Relaxed structures: Fm-3m Li2Te(111) on I4/mmm La2O2Te(101)

6 cells of Li2Te(111) on 4 of La2O2Te(101), with [1-21] along [010]; the film is strained by +3.6% and −0.4% in the plane and −0.6% along its normal. The learned potential PET-MAD placed the film on the substrate, for up to three pairs of terminations. DFT then relaxed up to 6 Å on each side of the interface, with the rest of the substrate held and the rest of the film rigid, and the same atoms of each slab alone.

The interface (40 La, 60 Li, 40 O and 50 Te atoms), relaxed in r2SCAN+rVV10:
190
Lattice="-8.226 0 0 0 -13.7021 0 0 0 50.4" pbc="T T F"
La -4.113 -13.298 7.086
La 0 -13.298 7.086
La -6.17 -6.447 7.086
La -2.057 -6.447 7.086
O -6.17 -12.298 7.223
O -2.057 -12.298 7.223
O -4.113 -5.447 7.223
O 0 -5.447 7.223
Te -4.112 -8.894 8.146
Te 0.001 -8.894 8.146
Te -6.169 -2.043 8.146
Te -2.056 -2.043 8.146
O -4.113 -12.569 9.186
O 0 -12.569 9.186
O -6.169 -5.718 9.186
O -2.056 -5.718 9.186
La -6.169 -11.399 9.438
La -2.056 -11.399 9.438
La -4.113 -4.548 9.438
La 0 -4.548 9.438
La -6.17 -7.463 10.821
La -2.057 -7.463 10.821
La -4.113 -0.612 10.821
La 0 -0.612 10.821
O -6.17 -13.124 11.122
O -2.057 -13.124 11.122
O -4.113 -6.273 11.122
O 0 -6.273 11.122
Te -4.113 -9.998 12.095
Te 0 -9.998 12.095
Te -6.17 -3.147 12.095
Te -2.057 -3.147 12.095
O -6.17 -6.881 13.075
O -2.057 -6.881 13.075
O -4.113 -0.03 13.075
O 0 -0.03 13.075
La -6.17 -12.592 13.434
La -2.057 -12.592 13.434
La -4.113 -5.741 13.434
La 0 -5.741 13.434
La -6.17 -8.639 14.678
La -2.057 -8.639 14.678
La -4.113 -1.788 14.678
La 0 -1.788 14.678
O -4.113 -7.499 15.037
O 0 -7.499 15.037
O -6.17 -0.648 15.037
O -2.057 -0.648 15.037
Te -4.113 -11.233 16.018
Te 0 -11.233 16.018
Te -6.17 -4.382 16.018
Te -2.057 -4.382 16.018
O -6.17 -8.116 16.999
O -2.057 -8.116 16.999
O -4.113 -1.265 16.999
O 0 -1.265 16.999
La -4.113 -6.976 17.358
La 0 -6.976 17.358
La -6.17 -0.125 17.358
La -2.057 -0.125 17.358
La -6.17 -9.874 18.602
La -2.057 -9.874 18.602
La -4.113 -3.023 18.602
La 0 -3.023 18.602
O -4.113 -8.733 18.96
O 0 -8.733 18.96
O -6.17 -1.882 18.96
O -2.057 -1.882 18.96
Te -4.113 -12.468 19.941
Te 0 -12.468 19.941
Te -6.17 -5.617 19.941
Te -2.057 -5.617 19.941
O -6.161 -9.346 20.907
O -2.062 -9.335 20.919
O -4.111 -2.479 20.912
O -0.001 -2.501 20.924
La -8.219 -8.179 21.247
La -4.118 -8.186 21.266
La -6.176 -1.337 21.271
La -2.048 -1.34 21.279
La -6.159 -11.123 22.504
La -2.063 -11.117 22.513
La -4.114 -4.238 22.512
La 0 -4.231 22.592
O -0.003 -9.973 22.798
O -4.105 -9.955 22.876
O -6.135 -3.082 22.872
O -2.094 -3.083 22.888
Te -8.198 -13.645 23.799
Te -6.171 -6.874 23.848
Te -4.095 -13.664 23.984
Te -2.023 -6.825 24.011
O -8.222 -3.388 24.694
O -6.179 -10.5 24.819
O -4.132 -3.722 24.828
O -2.049 -10.487 24.858
La -8.21 -9.391 25.015
La -4.117 -9.357 25.107
La -6.175 -2.534 25.131
La -2.067 -2.543 25.163
Li -4.262 -5.488 25.45
Li -6.077 -12.196 25.707
Li -2.067 -12.192 25.719
Li -1.458 -6.408 26.879
Te -0.338 -13.395 27.8
Te -4.444 -11.055 27.942
Te -4.177 -6.717 27.873
Te -0.315 -4.05 27.915
Te -4.226 -1.929 27.945
Te -0.082 -8.582 28.125
Li -6.909 -6.141 28.606
Li -3.044 -13.209 28.703
Li -7.22 -11.203 28.724
Li -3.068 -4.339 28.744
Li -2.707 -8.961 28.806
Li -5.671 -8.78 28.788
Li -6.886 -1.803 28.753
Li -1.615 -1.875 28.895
Li -0.208 -13.281 30.606
Li -4.305 -11.113 30.696
Li -4.226 -6.484 30.672
Li -0.193 -4.227 30.658
Li -4.361 -1.928 30.677
Li -0.198 -8.717 30.815
Te -2.905 -13.363 31.579
Te -7.026 -11.034 31.58
Te -2.934 -8.793 31.612
Te -6.967 -6.465 31.57
Te -2.91 -4.191 31.593
Te -7.065 -1.895 31.579
Li -5.637 -13.332 32.518
Li -1.524 -11.049 32.518
Li -5.637 -8.765 32.518
Li -1.524 -6.481 32.518
Li -5.637 -4.198 32.518
Li -1.524 -1.914 32.518
Li -2.908 -13.332 34.393
Li -7.021 -11.048 34.393
Li -2.908 -8.765 34.393
Li -7.021 -6.481 34.393
Li -2.908 -4.197 34.393
Li -7.021 -1.914 34.393
Te -5.643 -13.332 35.316
Te -1.53 -11.049 35.316
Te -5.643 -8.765 35.316
Te -1.53 -6.481 35.316
Te -5.643 -4.198 35.316
Te -1.53 -1.914 35.316
Li -0.153 -13.332 36.24
Li -4.266 -11.049 36.24
Li -0.153 -8.765 36.24
Li -4.266 -6.481 36.24
Li -0.153 -4.198 36.24
Li -4.266 -1.914 36.24
Li -5.65 -13.332 38.114
Li -1.537 -11.048 38.114
Li -5.65 -8.765 38.114
Li -1.537 -6.481 38.114
Li -5.65 -4.197 38.114
Li -1.537 -1.914 38.114
Te -0.159 -13.332 39.038
Te -4.272 -11.049 39.038
Te -0.159 -8.765 39.038
Te -4.272 -6.481 39.038
Te -0.159 -4.198 39.038
Te -4.272 -1.914 39.038
Li -2.889 -13.334 39.957
Li -7.002 -11.05 39.957
Li -2.889 -8.767 39.957
Li -7.002 -6.483 39.957
Li -2.889 -4.199 39.957
Li -7.002 -1.916 39.957
Li -0.147 -13.329 41.815
Li -4.26 -11.046 41.815
Li -0.147 -8.762 41.815
Li -4.26 -6.478 41.815
Li -0.147 -4.194 41.815
Li -4.26 -1.911 41.815
Te -2.888 -13.334 42.761
Te -7.001 -11.05 42.761
Te -2.888 -8.767 42.761
Te -7.001 -6.483 42.761
Te -2.888 -4.199 42.761
Te -7.001 -1.916 42.761
Li -5.612 -13.332 43.385
Li -1.499 -11.049 43.385
Li -5.612 -8.765 43.385
Li -1.499 -6.481 43.385
Li -5.612 -4.198 43.385
Li -1.499 -1.914 43.385

The strained slab of Fm-3m Li2Te(111) alone (60 Li and 30 Te atoms), relaxed in r2SCAN+rVV10:
90
Lattice="-8.226 0 0 0 -13.7021 0 0 0 30.24" pbc="T T F"
Li -5.678 -13.333 7.078
Li -1.563 -11.046 7.074
Li -5.678 -8.768 7.072
Li -1.564 -6.481 7.081
Li -5.679 -4.199 7.07
Li -1.563 -1.912 7.075
Te -0.175 -13.335 7.694
Te -4.288 -11.05 7.693
Te -0.175 -8.767 7.692
Te -4.289 -6.484 7.692
Te -0.175 -4.199 7.692
Te -4.288 -1.916 7.694
Li -2.911 -13.334 8.637
Li -7.027 -11.052 8.639
Li -2.916 -8.769 8.637
Li -7.022 -6.485 8.639
Li -2.919 -4.195 8.634
Li -7.024 -1.919 8.637
Li -0.187 -13.337 10.489
Li -4.296 -11.054 10.491
Li -0.187 -8.771 10.49
Li -4.302 -6.486 10.49
Li -0.191 -4.202 10.483
Li -4.303 -1.921 10.493
Te -2.914 -13.338 11.416
Te -7.027 -11.053 11.417
Te -2.913 -8.77 11.416
Te -7.026 -6.486 11.416
Te -2.915 -4.203 11.416
Te -7.027 -1.919 11.417
Li -5.639 -13.339 12.303
Li -1.526 -11.056 12.303
Li -5.639 -8.772 12.303
Li -1.526 -6.488 12.303
Li -5.639 -4.205 12.303
Li -1.526 -1.921 12.303
Li -2.909 -13.339 14.178
Li -7.022 -11.055 14.178
Li -2.909 -8.772 14.178
Li -7.022 -6.488 14.178
Li -2.909 -4.204 14.178
Li -7.022 -1.921 14.178
Te -5.644 -13.339 15.101
Te -1.532 -11.056 15.101
Te -5.644 -8.772 15.101
Te -1.532 -6.488 15.101
Te -5.644 -4.205 15.101
Te -1.532 -1.921 15.101
Li -0.155 -13.339 16.025
Li -4.268 -11.056 16.025
Li -0.155 -8.772 16.025
Li -4.268 -6.488 16.025
Li -0.155 -4.205 16.025
Li -4.268 -1.921 16.025
Li -5.651 -13.339 17.899
Li -1.538 -11.055 17.899
Li -5.651 -8.772 17.899
Li -1.538 -6.488 17.899
Li -5.651 -4.204 17.899
Li -1.538 -1.921 17.899
Te -0.16 -13.339 18.823
Te -4.274 -11.056 18.823
Te -0.16 -8.772 18.823
Te -4.274 -6.488 18.823
Te -0.16 -4.205 18.823
Te -4.274 -1.921 18.823
Li -2.89 -13.341 19.742
Li -7.003 -11.057 19.742
Li -2.89 -8.774 19.742
Li -7.003 -6.49 19.742
Li -2.89 -4.206 19.742
Li -7.003 -1.923 19.742
Li -0.148 -13.336 21.6
Li -4.261 -11.052 21.6
Li -0.148 -8.769 21.6
Li -4.261 -6.485 21.6
Li -0.148 -4.201 21.6
Li -4.261 -1.918 21.6
Te -2.889 -13.341 22.546
Te -7.002 -11.057 22.546
Te -2.889 -8.774 22.546
Te -7.002 -6.49 22.546
Te -2.889 -4.206 22.546
Te -7.002 -1.923 22.546
Li -5.614 -13.339 23.17
Li -1.501 -11.055 23.17
Li -5.614 -8.772 23.17
Li -1.501 -6.488 23.17
Li -5.614 -4.204 23.17
Li -1.501 -1.921 23.17
